Relaxed structures from a DFT study of C on S's site in free-standing monolayer GaS

They can include metastable forms and reference structures, such as a clean host or a free molecule. Learned potentials proposed many of the starting structures, and made any amorphous part.

A slab (CGa72S71, charge +1, net moment 1 μB), relaxed in HSE06:
144
Lattice="21.5908 0 0 -10.7954 18.6982 0 0 0 21" pbc="T T F"
S -0.077 1.985 7.918
S 8.922 17.538 7.938
S 17.854 2.037 8.054
S -8.911 17.595 8.071
S 5.321 17.607 8.106
S 14.318 2.078 8.181
S 16.161 5.229 8.182
S 12.596 11.409 8.248
S -7.169 14.516 8.235
S 3.562 14.498 8.236
S 7.16 14.475 8.191
S 10.802 14.497 8.174
S 1.752 17.648 8.237
S 10.725 2.083 8.291
S 8.943 5.185 8.337
S 12.555 5.199 8.266
S -1.794 5.274 8.27
S -3.596 8.329 8.268
S 0.011 8.289 8.316
S 7.16 8.271 8.341
S 10.772 8.297 8.287
S 14.383 8.319 8.264
S -5.392 11.42 8.266
S -1.795 11.412 8.296
S 1.79 11.383 8.317
S 5.366 11.361 8.295
S 8.978 11.388 8.255
S -3.595 14.538 8.273
S -0.017 14.527 8.277
S -5.397 17.671 8.271
S -1.835 17.668 8.299
S 7.086 2.091 8.379
S 5.331 5.159 8.412
S 3.552 8.207 8.407
S 3.378 2.108 8.653
S 1.725 4.988 8.666
Ga 19.711 3.06 8.834
Ga 10.738 18.522 8.972
Ga 7.174 18.596 9.082
Ga 16.114 3.135 9.199
Ga 8.978 15.547 9.181
Ga 5.373 15.555 9.244
Ga 12.597 15.565 9.226
Ga 3.577 18.685 9.242
Ga 12.552 3.115 9.315
Ga 14.365 6.24 9.307
Ga 17.926 6.256 9.3
Ga 12.579 9.348 9.334
Ga 16.183 9.356 9.336
Ga 7.18 12.429 9.315
Ga 10.788 12.446 9.292
Ga -3.602 12.463 9.343
Ga 14.392 12.454 9.32
Ga -5.396 15.578 9.325
Ga -1.806 15.579 9.349
Ga 1.788 15.571 9.316
Ga -0.022 18.695 9.342
Ga 8.942 3.111 9.397
Ga 7.164 6.215 9.433
Ga 10.769 6.231 9.363
Ga -1.797 9.345 9.367
Ga 1.784 9.334 9.425
Ga 5.371 9.311 9.408
Ga 8.98 9.336 9.361
Ga 3.589 12.446 9.351
Ga -0.003 12.459 9.363
Ga -7.225 18.606 9.355
Ga -3.626 18.69 9.393
Ga 1.316 2.825 9.549
Ga 5.327 3.121 9.522
Ga 3.577 6.164 9.542
Ga -0.007 6.276 9.457
Ga 0.139 0.238 11.362
C 0.407 2.315 11.372
Ga -1.441 3.121 11.506
Ga 7.276 18.678 11.531
Ga 16.251 3.15 11.649
Ga 9.056 15.691 11.645
Ga 14.443 0.011 11.702
Ga -9.014 15.639 11.693
Ga 5.431 15.617 11.706
Ga 10.822 0.002 11.802
Ga 12.637 3.117 11.778
Ga 10.81 6.24 11.824
Ga 14.402 6.234 11.773
Ga 17.981 6.228 11.754
Ga -5.397 9.352 11.8
Ga -1.795 9.362 11.834
Ga 9.008 9.372 11.823
Ga 12.594 9.362 11.797
Ga -7.207 12.482 11.781
Ga -3.602 12.473 11.804
Ga 0.009 12.482 11.824
Ga 3.62 12.495 11.812
Ga 7.225 12.511 11.775
Ga 10.798 12.492 11.753
Ga -5.393 15.586 11.791
Ga -1.789 15.586 11.811
Ga 1.823 15.597 11.778
Ga -7.181 18.632 11.812
Ga 9.02 3.115 11.861
Ga 0.008 6.317 11.902
Ga 7.222 6.25 11.9
Ga 1.802 9.375 11.89
Ga 5.415 9.382 11.87
Ga -3.591 18.691 11.856
Ga 5.457 3.166 11.967
Ga 3.674 6.264 11.99
S 18.242 2.12 12.436
Ga 1.749 3.108 12.491
S 9.151 17.856 12.577
S -1.765 5.08 12.716
S 5.503 17.725 12.717
S -9.108 17.767 12.712
S 14.503 2.084 12.772
S 16.219 5.162 12.813
S 12.586 11.451 12.845
S -7.237 14.589 12.81
S 3.65 14.595 12.83
S 7.265 14.643 12.754
S 10.791 14.606 12.759
S 1.866 17.684 12.822
S 10.853 2.077 12.874
S 9.032 5.196 12.925
S 12.627 5.187 12.855
S -3.592 8.279 12.862
S 7.221 8.344 12.928
S 10.809 8.323 12.881
S 14.399 8.303 12.852
S -5.408 11.435 12.86
S -1.803 11.441 12.882
S 1.818 11.47 12.905
S 5.432 11.486 12.883
S 9.013 11.47 12.853
S -3.601 14.548 12.868
S 0.025 14.566 12.87
S -5.395 17.641 12.917
S -1.769 17.66 12.886
S 3.649 2.02 12.998
S 7.238 2.06 12.965
S -0.012 8.358 12.982
S 3.613 8.363 12.982
S 5.45 5.219 13.06
S 1.796 5.283 13.082

A slab (CGa72S71, charge +1, net moment 1 μB), relaxed in HSE06:
144
Lattice="21.5908 0 0 -10.7954 18.6982 0 0 0 21" pbc="T T F"
Ga 19.719 3.17 7.631
S 0.083 1.9 7.826
S 17.766 1.967 8.033
S 8.935 17.508 8.008
S -8.888 17.553 8.185
S 5.304 17.57 8.207
S 14.308 2.085 8.31
S 7.158 14.456 8.324
S 10.813 14.471 8.305
S 10.724 2.081 8.443
S 12.581 5.204 8.446
S 16.237 5.261 8.409
S 8.983 11.377 8.417
S 12.613 11.389 8.424
S -7.146 14.477 8.391
S 3.547 14.463 8.389
S 1.742 17.628 8.374
S -5.38 17.651 8.401
S 7.09 2.087 8.524
S 8.951 5.187 8.505
S 7.159 8.27 8.514
S 10.785 8.295 8.466
S 14.414 8.304 8.487
S -1.793 11.342 8.548
S 1.768 11.333 8.527
S 5.359 11.347 8.465
S -5.362 11.362 8.484
S -3.584 14.499 8.454
S -0.024 14.488 8.455
S -1.831 17.648 8.454
S 5.327 5.167 8.579
S -3.537 8.209 8.574
S -0.041 8.182 8.622
S 3.534 8.201 8.619
S 3.376 2.12 8.77
S 1.685 5.04 8.814
Ga 10.749 18.537 9.011
Ga 7.185 18.597 9.116
Ga 16.151 3.111 9.301
Ga 8.985 15.542 9.287
Ga 3.581 18.678 9.347
Ga 10.795 12.438 9.448
Ga 5.367 15.543 9.37
Ga 12.609 15.541 9.356
Ga 12.557 3.104 9.47
S -1.798 4.731 9.5
Ga 10.779 6.227 9.535
Ga 14.384 6.223 9.518
Ga 8.985 9.332 9.532
Ga 12.59 9.34 9.526
Ga 3.582 12.425 9.526
Ga 7.181 12.426 9.468
Ga 14.409 12.428 9.5
Ga -5.389 15.568 9.479
Ga -1.804 15.563 9.519
Ga 1.785 15.557 9.468
Ga -7.22 18.609 9.455
Ga -3.625 18.681 9.535
Ga -0.019 18.686 9.487
Ga 1.247 2.852 9.568
Ga 8.941 3.103 9.553
Ga 7.169 6.214 9.601
Ga -5.374 9.309 9.58
Ga 5.372 9.308 9.591
Ga -3.594 12.44 9.558
Ga -0.005 12.437 9.574
Ga 5.32 3.109 9.659
Ga 3.575 6.147 9.727
Ga -1.798 9.304 9.679
Ga 1.764 9.297 9.659
Ga 17.862 6.22 9.755
Ga 0.075 6.254 9.885
Ga 0.092 0.336 11.403
C 0.335 2.43 11.381
Ga 18.095 0.037 11.557
Ga -1.428 3.397 11.574
Ga 14.453 0.022 11.807
Ga 16.258 3.176 11.756
Ga 5.447 15.645 11.828
Ga -9.027 15.668 11.816
Ga 9.059 15.72 11.751
Ga 10.826 0.005 11.947
Ga 12.639 3.114 11.931
Ga 7.231 12.526 11.928
Ga 10.797 12.509 11.909
Ga -5.4 15.602 11.946
Ga 1.833 15.608 11.93
Ga -7.189 18.646 11.906
Ga 9.016 3.111 12.017
Ga 10.809 6.238 11.996
Ga 14.408 6.225 11.99
Ga -5.392 9.363 12.05
Ga 9.01 9.377 11.994
Ga 12.592 9.368 11.987
Ga -7.214 12.5 11.96
Ga -3.605 12.489 12.017
Ga 0.017 12.498 12.034
Ga 3.634 12.513 11.985
Ga -1.788 15.594 11.981
Ga -3.598 18.694 11.999
Ga 5.449 3.166 12.102
Ga 7.225 6.25 12.067
Ga -1.795 9.375 12.148
Ga 1.806 9.393 12.126
Ga 5.424 9.386 12.052
Ga 3.662 6.246 12.186
Ga 17.964 6.273 12.193
Ga 0.059 6.367 12.32
S 18.316 2.22 12.398
Ga 1.711 3.132 12.538
S 9.148 17.911 12.635
S -9.15 17.828 12.769
S 5.546 17.778 12.793
S 14.523 2.083 12.889
S 10.782 14.638 12.889
S 7.277 14.673 12.879
S 10.853 2.074 13.027
S 12.614 5.176 13.032
S 9.015 11.484 13.011
S 12.577 11.468 13.019
S -7.255 14.621 12.959
S -3.61 14.578 13.047
S 0.036 14.594 13.046
S 3.673 14.626 12.977
S -1.771 17.673 13.037
S 1.885 17.7 12.955
S 3.599 2.034 13.079
S 7.224 2.059 13.113
S -1.745 5.148 13.102
S 16.174 5.113 13.073
S 9.031 5.19 13.089
S 7.228 8.343 13.102
S 10.805 8.323 13.058
S 14.387 8.304 13.06
S -5.424 11.465 13.068
S -1.8 11.486 13.12
S 1.842 11.501 13.107
S 5.445 11.499 13.051
S -5.417 17.663 13.052
S 5.459 5.208 13.22
S -3.612 8.351 13.217
S 3.628 8.355 13.172
S 0.018 8.434 13.313
S 1.846 5.241 13.369

A slab (CGa72S71), relaxed in HSE06:
144
Lattice="21.5908 0 0 -10.7954 18.6982 0 0 0 21" pbc="T T F"
S -0.109 2.012 7.948
S 17.866 2.054 7.965
S 8.916 17.56 7.964
S -1.799 5.289 8.095
S -8.912 17.608 8.089
S 5.336 17.621 8.129
S 14.327 2.078 8.191
S 16.169 5.214 8.181
S -3.6 8.339 8.241
S 14.385 8.316 8.246
S 12.597 11.413 8.245
S -7.171 14.525 8.241
S 3.568 14.506 8.233
S 7.165 14.483 8.191
S 10.802 14.509 8.182
S 1.755 17.649 8.234
S 10.729 2.082 8.289
S 8.944 5.183 8.335
S 12.559 5.196 8.254
S 0.015 8.295 8.287
S 7.163 8.268 8.335
S 10.774 8.296 8.28
S -5.394 11.427 8.254
S -1.794 11.424 8.272
S 1.794 11.388 8.301
S 5.37 11.364 8.289
S 8.982 11.392 8.253
S -3.596 14.545 8.271
S -0.015 14.533 8.271
S -5.4 17.676 8.286
S -1.834 17.671 8.302
S 7.085 2.091 8.386
S 5.328 5.152 8.41
S 3.555 8.203 8.387
S 3.369 2.113 8.667
S 1.717 4.973 8.663
Ga 19.656 3.115 8.986
Ga 10.732 18.575 8.984
Ga 7.181 18.686 9.088
Ga 16.177 3.101 9.188
Ga -3.595 6.228 9.237
Ga -8.997 15.585 9.236
Ga 5.382 15.568 9.246
Ga 8.976 15.573 9.188
Ga 3.582 18.69 9.246
Ga 12.565 3.114 9.31
Ga 14.386 6.23 9.29
Ga -1.796 9.343 9.33
Ga 12.589 9.344 9.323
Ga -5.4 9.351 9.315
Ga 3.59 12.45 9.341
Ga 7.182 12.438 9.31
Ga -3.599 12.463 9.33
Ga -0.002 12.458 9.346
Ga 10.791 12.456 9.29
Ga 14.396 12.458 9.315
Ga -5.398 15.584 9.33
Ga -1.804 15.58 9.346
Ga 1.792 15.576 9.312
Ga -0.016 18.695 9.34
Ga 8.945 3.107 9.395
Ga -0.079 6.235 9.377
Ga 7.157 6.208 9.426
Ga 10.778 6.225 9.353
Ga 1.78 9.325 9.399
Ga 5.365 9.306 9.395
Ga 8.982 9.335 9.353
Ga -7.232 18.622 9.374
Ga -3.626 18.691 9.399
Ga 5.312 3.115 9.528
Ga 3.554 6.155 9.527
Ga 1.273 2.811 9.59
Ga 0.146 0.258 11.385
C 0.394 2.303 11.434
Ga -1.503 3.111 11.387
Ga 18.076 0.046 11.554
Ga 9.054 15.704 11.65
Ga 14.448 0.011 11.705
Ga 16.328 3.104 11.65
Ga -3.551 6.188 11.704
Ga 10.803 12.495 11.75
Ga -9.01 15.646 11.703
Ga 5.435 15.62 11.705
Ga 10.829 0 11.8
Ga 12.654 3.114 11.77
Ga 10.822 6.233 11.814
Ga 14.425 6.221 11.75
Ga -0.036 6.273 11.837
Ga -5.386 9.339 11.776
Ga -1.792 9.351 11.795
Ga 9.012 9.369 11.814
Ga 12.607 9.355 11.785
Ga -7.199 12.478 11.776
Ga -3.596 12.465 11.791
Ga 0.009 12.474 11.807
Ga 3.617 12.492 11.801
Ga 7.226 12.515 11.77
Ga -5.389 15.583 11.795
Ga -1.785 15.582 11.807
Ga 1.827 15.595 11.773
Ga -7.18 18.639 11.834
Ga 9.029 3.11 11.857
Ga 7.221 6.245 11.891
Ga 1.798 9.361 11.861
Ga 5.411 9.377 11.857
Ga -3.587 18.689 11.861
Ga 5.454 3.159 11.973
Ga 3.662 6.255 11.972
Ga 1.745 3.079 12.516
S 18.233 2.107 12.582
S 9.146 17.851 12.581
S -1.766 5.058 12.733
S 5.503 17.718 12.709
S -9.097 17.755 12.736
S 14.511 2.086 12.757
S 12.64 5.188 12.844
S 16.244 5.158 12.762
S -3.582 8.262 12.813
S 14.41 8.296 12.834
S -5.4 11.424 12.845
S 12.592 11.445 12.835
S 9.015 11.467 12.844
S -7.229 14.579 12.811
S 3.649 14.588 12.824
S 7.265 14.638 12.756
S 10.792 14.603 12.76
S 1.865 17.678 12.823
S 10.862 2.076 12.87
S 9.038 5.197 12.915
S -0.013 8.333 12.926
S 7.222 8.343 12.915
S 10.816 8.32 12.868
S -1.798 11.429 12.862
S 1.816 11.458 12.885
S 5.432 11.482 12.87
S -3.593 14.538 12.863
S 0.028 14.557 12.86
S -5.383 17.632 12.924
S -1.762 17.655 12.885
S 3.677 2.016 13.034
S 7.25 2.06 12.965
S 1.788 5.285 13.036
S 3.611 8.361 12.964
S 5.45 5.223 13.052

A slab (CGa72S71, charge -1, net moment 1 μB), relaxed in HSE06:
144
Lattice="21.5908 0 0 -10.7954 18.6982 0 0 0 21" pbc="T T F"
S 0 2.078 8.198
S 3.6 2.073 8.187
S 7.198 2.077 8.22
S 10.796 2.077 8.224
S 14.394 2.077 8.22
S 17.991 2.074 8.187
S -1.796 5.197 8.187
S 1.797 5.197 8.187
S 5.394 5.192 8.218
S 8.996 5.194 8.225
S 12.596 5.194 8.225
S 16.197 5.192 8.218
S -3.598 8.311 8.22
S 0 8.314 8.214
S 3.599 8.311 8.22
S 7.197 8.31 8.225
S 10.796 8.31 8.228
S 14.395 8.31 8.225
S -5.397 11.427 8.224
S -1.799 11.429 8.221
S 1.799 11.429 8.221
S 5.398 11.427 8.224
S 8.996 11.428 8.225
S 12.595 11.428 8.225
S -7.196 14.543 8.22
S -3.596 14.542 8.221
S 0 14.543 8.225
S 3.597 14.542 8.221
S 7.197 14.543 8.22
S 10.796 14.548 8.218
S -8.992 17.66 8.187
S -5.395 17.658 8.214
S -1.797 17.658 8.222
S 1.798 17.658 8.221
S 5.395 17.658 8.214
S 8.992 17.66 8.186
Ga 0 0.003 9.312
Ga 3.584 0.008 9.271
Ga 7.191 0 9.283
Ga 10.796 -0.001 9.288
Ga 14.4 0 9.283
Ga 18.008 0.009 9.271
Ga -1.796 3.115 9.312
Ga 1.797 3.115 9.312
Ga 5.373 3.103 9.277
Ga 8.991 3.113 9.288
Ga 12.6 3.113 9.288
Ga 16.219 3.103 9.277
Ga -3.574 6.218 9.277
Ga 0 6.216 9.271
Ga 3.575 6.218 9.277
Ga 7.186 6.226 9.286
Ga 10.796 6.23 9.291
Ga 14.405 6.226 9.286
Ga -5.392 9.346 9.288
Ga -1.796 9.344 9.283
Ga 1.796 9.344 9.283
Ga 5.392 9.346 9.288
Ga 8.994 9.351 9.291
Ga 12.598 9.351 9.291
Ga -7.196 12.472 9.288
Ga -3.597 12.466 9.288
Ga 0 12.464 9.289
Ga 3.598 12.466 9.288
Ga 7.197 12.472 9.288
Ga 10.796 12.478 9.286
Ga -8.997 15.61 9.277
Ga -5.4 15.587 9.283
Ga -1.801 15.583 9.289
Ga 1.801 15.583 9.289
Ga 5.401 15.587 9.283
Ga 8.998 15.611 9.276
Ga 3.574 0.014 11.74
Ga 7.188 0.001 11.744
Ga 10.796 -0.001 11.749
Ga 14.404 0.001 11.744
Ga 18.017 0.014 11.74
Ga 5.348 3.101 11.739
Ga 8.986 3.112 11.749
Ga 12.606 3.112 11.749
Ga 16.243 3.101 11.739
Ga -3.56 6.198 11.739
Ga 0 6.205 11.74
Ga 3.561 6.198 11.739
Ga 7.182 6.224 11.746
Ga 14.409 6.224 11.746
Ga -5.388 9.342 11.749
Ga -1.795 9.341 11.744
Ga 1.796 9.341 11.744
Ga 5.388 9.342 11.748
Ga -7.198 12.477 11.749
Ga -3.598 12.466 11.749
Ga 3.598 12.466 11.749
Ga 7.198 12.477 11.748
Ga 10.796 12.483 11.746
Ga -9.008 15.632 11.739
Ga -5.403 15.59 11.744
Ga 5.403 15.59 11.744
Ga 9.008 15.633 11.739
Ga 0 0.186 11.791
Ga -1.637 3.023 11.791
Ga 1.637 3.022 11.791
Ga 10.796 6.229 11.751
Ga 8.993 9.351 11.751
Ga 12.598 9.351 11.751
Ga 0 12.463 11.75
Ga -1.802 15.583 11.75
Ga 1.802 15.583 11.75
C 0 2.077 12.277
S 3.567 2.075 12.806
S 7.181 2.079 12.802
S 10.796 2.078 12.811
S 14.41 2.079 12.802
S 18.024 2.075 12.806
S -1.782 5.168 12.805
S 1.782 5.168 12.805
S 5.384 5.186 12.801
S 8.992 5.193 12.812
S 12.6 5.193 12.812
S 16.207 5.186 12.801
S -3.592 8.296 12.802
S 0 8.304 12.802
S 3.592 8.296 12.802
S 7.194 8.307 12.812
S 10.796 8.31 12.814
S 14.398 8.307 12.812
S -5.398 11.426 12.811
S -1.799 11.424 12.812
S 1.8 11.424 12.812
S 5.399 11.427 12.811
S 8.998 11.432 12.812
S 12.594 11.432 12.812
S -3.601 14.544 12.812
S 0 14.543 12.813
S 3.602 14.544 12.812
S -7.206 14.556 12.802
S 7.207 14.556 12.802
S 10.796 14.559 12.8
S -9.01 17.687 12.806
S -5.404 17.663 12.802
S -1.801 17.661 12.812
S 1.802 17.661 12.812
S 5.404 17.663 12.802
S 9.01 17.687 12.806

A slab (CGa72S71, charge -1, net moment 1 μB), relaxed in HSE06:
144
Lattice="21.5908 0 0 -10.7954 18.6982 0 0 0 21" pbc="T T F"
S 17.885 2.06 7.949
S 8.927 17.575 7.949
S -0.075 2.035 7.987
S -1.787 5.29 8.081
S -8.907 17.622 8.081
S 5.344 17.629 8.104
S 14.335 2.081 8.159
S 12.558 5.197 8.217
S 16.175 5.214 8.155
S -3.597 8.338 8.209
S 10.771 8.296 8.242
S 14.385 8.317 8.208
S -5.393 11.429 8.214
S -1.792 11.427 8.232
S 8.981 11.393 8.217
S 12.596 11.416 8.208
S -7.172 14.531 8.209
S -3.595 14.55 8.232
S -0.012 14.536 8.233
S 3.572 14.511 8.197
S 7.17 14.49 8.159
S 10.804 14.518 8.155
S 1.758 17.653 8.198
S 10.73 2.084 8.253
S 8.937 5.183 8.304
S 0.019 8.292 8.266
S 7.158 8.264 8.304
S 1.796 11.388 8.27
S 5.37 11.367 8.253
S -5.404 17.685 8.266
S -1.835 17.676 8.271
S 7.08 2.092 8.362
S 5.317 5.147 8.384
S 3.553 8.202 8.362
S 3.356 2.119 8.682
S 1.714 4.963 8.682
Ga 19.68 3.122 8.997
Ga 10.744 18.599 8.996
Ga 17.989 -0.002 9.071
Ga 16.191 3.1 9.163
Ga -3.581 6.225 9.215
Ga -8.994 15.602 9.215
Ga 5.387 15.573 9.213
Ga 8.981 15.588 9.163
Ga 3.586 18.693 9.213
Ga 10.779 0.001 9.306
Ga 12.566 3.114 9.274
Ga 10.77 6.222 9.316
Ga 14.388 6.229 9.253
Ga -1.789 9.344 9.299
Ga 8.974 9.333 9.316
Ga 12.587 9.345 9.282
Ga -5.397 9.352 9.277
Ga 7.181 12.442 9.273
Ga -7.194 12.465 9.277
Ga -3.596 12.467 9.288
Ga 0 12.459 9.308
Ga 3.591 12.451 9.305
Ga 10.789 12.462 9.253
Ga -5.397 15.593 9.299
Ga -1.805 15.585 9.309
Ga 1.795 15.579 9.274
Ga 7.164 0 9.38
Ga 8.937 3.104 9.365
Ga -0.076 6.236 9.394
Ga 7.136 6.198 9.401
Ga 1.783 9.32 9.38
Ga 5.357 9.304 9.364
Ga -7.232 18.631 9.394
Ga 5.3 3.114 9.531
Ga 3.548 6.149 9.531
Ga 1.291 2.823 9.719
Ga 0.138 0.282 11.402
Ga -1.486 3.095 11.402
Ga 18.079 0.05 11.54
C 0.392 2.304 11.488
Ga 16.335 3.103 11.625
Ga 9.055 15.711 11.625
Ga 14.447 0.014 11.672
Ga 12.652 3.114 11.733
Ga -3.531 6.182 11.68
Ga 14.425 6.22 11.713
Ga -5.382 9.339 11.736
Ga 12.604 9.354 11.743
Ga -7.198 12.484 11.736
Ga -3.593 12.469 11.748
Ga 7.223 12.517 11.732
Ga 10.8 12.499 11.713
Ga 1.828 15.598 11.736
Ga 5.436 15.621 11.672
Ga -9.006 15.666 11.68
Ga 10.829 0.003 11.765
Ga 9.018 3.104 11.825
Ga 10.81 6.23 11.776
Ga -1.785 9.356 11.762
Ga 1.799 9.355 11.844
Ga 5.398 9.374 11.824
Ga 9.001 9.363 11.776
Ga 0.01 12.476 11.77
Ga 3.618 12.493 11.765
Ga -5.384 15.59 11.762
Ga -1.785 15.585 11.77
Ga -3.593 18.695 11.844
Ga 7.183 6.225 11.866
Ga 0.003 6.26 11.854
Ga -7.172 18.687 11.854
Ga 5.398 3.121 11.975
Ga 3.602 6.23 11.975
S 18.214 2.105 12.576
S 9.131 17.838 12.576
S 14.506 2.088 12.724
S -1.774 5.068 12.727
S 16.24 5.164 12.726
S 7.262 14.635 12.724
S 10.793 14.599 12.727
S -9.093 17.745 12.727
S 5.494 17.715 12.68
S 10.866 2.077 12.833
S 12.635 5.19 12.803
S -3.585 8.27 12.776
S 10.812 8.32 12.826
S 14.407 8.299 12.793
S -5.399 11.426 12.801
S -1.801 11.441 12.824
S 12.591 11.444 12.793
S 1.816 11.47 12.849
S 5.433 11.488 12.833
S 9.013 11.464 12.803
S -3.587 14.535 12.824
S -7.225 14.575 12.776
S 0.031 14.561 12.82
S 3.648 14.59 12.788
S -1.754 17.652 12.85
S 1.865 17.679 12.788
S 7.264 2.06 12.939
S 9.03 5.196 12.876
S 7.216 8.339 12.876
S -0.026 8.362 12.903
S 3.617 8.377 12.939
S -5.366 17.611 12.903
S 3.694 1.987 13.027
S 5.432 5.214 13.029
S 1.769 5.322 13.027
Ga 1.439 2.908 13.051

A slab (CGa72S71, charge -2), relaxed in HSE06:
144
Lattice="21.5908 0 0 -10.7954 18.6982 0 0 0 21" pbc="T T F"
S 3.593 2.066 8.174
S 7.195 2.077 8.195
S 10.796 2.078 8.193
S 14.396 2.077 8.195
S 17.998 2.066 8.174
S -1.786 5.195 8.174
S 1.787 5.195 8.175
S 5.384 5.186 8.203
S 8.993 5.193 8.194
S 12.598 5.193 8.194
S 16.207 5.186 8.203
S -3.596 8.309 8.195
S 0 8.312 8.201
S 3.597 8.309 8.195
S 7.194 8.308 8.194
S 10.796 8.31 8.196
S 14.397 8.308 8.194
S -5.397 11.427 8.193
S -1.799 11.428 8.189
S 1.799 11.428 8.189
S 5.398 11.427 8.193
S 8.997 11.43 8.194
S 12.594 11.43 8.194
S -7.197 14.545 8.195
S -3.597 14.542 8.189
S 0 14.543 8.192
S 3.597 14.542 8.189
S 7.198 14.545 8.195
S 10.795 14.559 8.203
S -8.989 17.67 8.174
S -5.396 17.659 8.2
S -1.798 17.659 8.189
S 1.798 17.659 8.189
S 5.397 17.659 8.201
S 8.989 17.67 8.175
S 0 2.078 8.276
Ga 3.573 0.015 9.271
Ga 7.189 0 9.259
Ga 14.403 0 9.259
Ga 18.018 0.015 9.272
Ga 5.354 3.089 9.262
Ga 8.986 3.109 9.258
Ga 12.605 3.109 9.258
Ga 16.237 3.089 9.262
Ga -3.553 6.209 9.262
Ga 0 6.203 9.272
Ga 3.554 6.209 9.262
Ga 7.176 6.221 9.258
Ga 10.796 6.227 9.257
Ga 14.415 6.221 9.258
Ga -5.386 9.344 9.258
Ga -1.795 9.342 9.259
Ga 1.795 9.342 9.259
Ga 5.387 9.344 9.258
Ga 8.991 9.352 9.257
Ga 12.6 9.352 9.257
Ga -7.195 12.478 9.258
Ga -3.596 12.467 9.255
Ga 0 12.462 9.255
Ga 3.597 12.467 9.255
Ga 7.196 12.478 9.258
Ga 10.796 12.489 9.258
Ga -8.994 15.633 9.261
Ga -5.402 15.589 9.259
Ga -1.802 15.584 9.255
Ga 1.802 15.584 9.255
Ga 5.402 15.589 9.259
Ga 8.995 15.633 9.262
Ga 0 18.696 9.255
Ga 1.807 3.121 9.396
Ga 19.784 3.121 9.395
Ga 10.796 18.689 9.396
Ga 3.565 0.02 11.747
Ga 7.187 0.001 11.719
Ga 10.796 -0.002 11.716
Ga 14.404 0.001 11.719
Ga 18.027 0.019 11.748
Ga 5.326 3.088 11.724
Ga 8.982 3.108 11.717
Ga 12.609 3.108 11.717
Ga 16.266 3.087 11.724
Ga -3.537 6.185 11.724
Ga 0 6.194 11.748
Ga 3.537 6.185 11.724
Ga 7.173 6.219 11.717
Ga 10.796 6.226 11.717
Ga 14.418 6.219 11.717
Ga -5.383 9.341 11.717
Ga -1.795 9.34 11.719
Ga 1.796 9.34 11.719
Ga 5.383 9.341 11.717
Ga 8.991 9.352 11.717
Ga 12.601 9.352 11.717
Ga -7.197 12.482 11.717
Ga -3.597 12.466 11.716
Ga 0 12.462 11.716
Ga 3.597 12.467 11.716
Ga 7.197 12.482 11.717
Ga 10.796 12.493 11.717
Ga -5.404 15.59 11.719
Ga -1.803 15.584 11.716
Ga 1.803 15.584 11.716
Ga 5.404 15.59 11.719
Ga -9.007 15.659 11.724
Ga 9.007 15.659 11.724
Ga 0 0.291 11.883
Ga -1.547 2.971 11.883
Ga 1.547 2.971 11.883
C 0 2.078 12.592
S 3.589 2.063 12.825
S 7.189 2.079 12.776
S 10.796 2.077 12.778
S 14.403 2.078 12.776
S 18.002 2.064 12.825
S -1.782 5.193 12.825
S 1.782 5.193 12.826
S 5.383 5.186 12.773
S 8.992 5.192 12.778
S 12.599 5.192 12.778
S 16.208 5.185 12.773
S -3.595 8.303 12.776
S 0 8.323 12.781
S 3.595 8.303 12.776
S 7.194 8.308 12.778
S 10.796 8.31 12.777
S 14.398 8.307 12.778
S -5.397 11.427 12.777
S -1.8 11.43 12.781
S 1.8 11.43 12.781
S 5.397 11.427 12.778
S 8.997 11.431 12.778
S 12.594 11.431 12.778
S -3.596 14.541 12.781
S 0 14.543 12.777
S 3.596 14.541 12.781
S 7.202 14.55 12.776
S -7.202 14.55 12.776
S 10.796 14.56 12.773
S -8.989 17.675 12.824
S -5.387 17.653 12.78
S -1.796 17.658 12.781
S 1.796 17.658 12.781
S 5.387 17.653 12.781
S 8.988 17.675 12.826
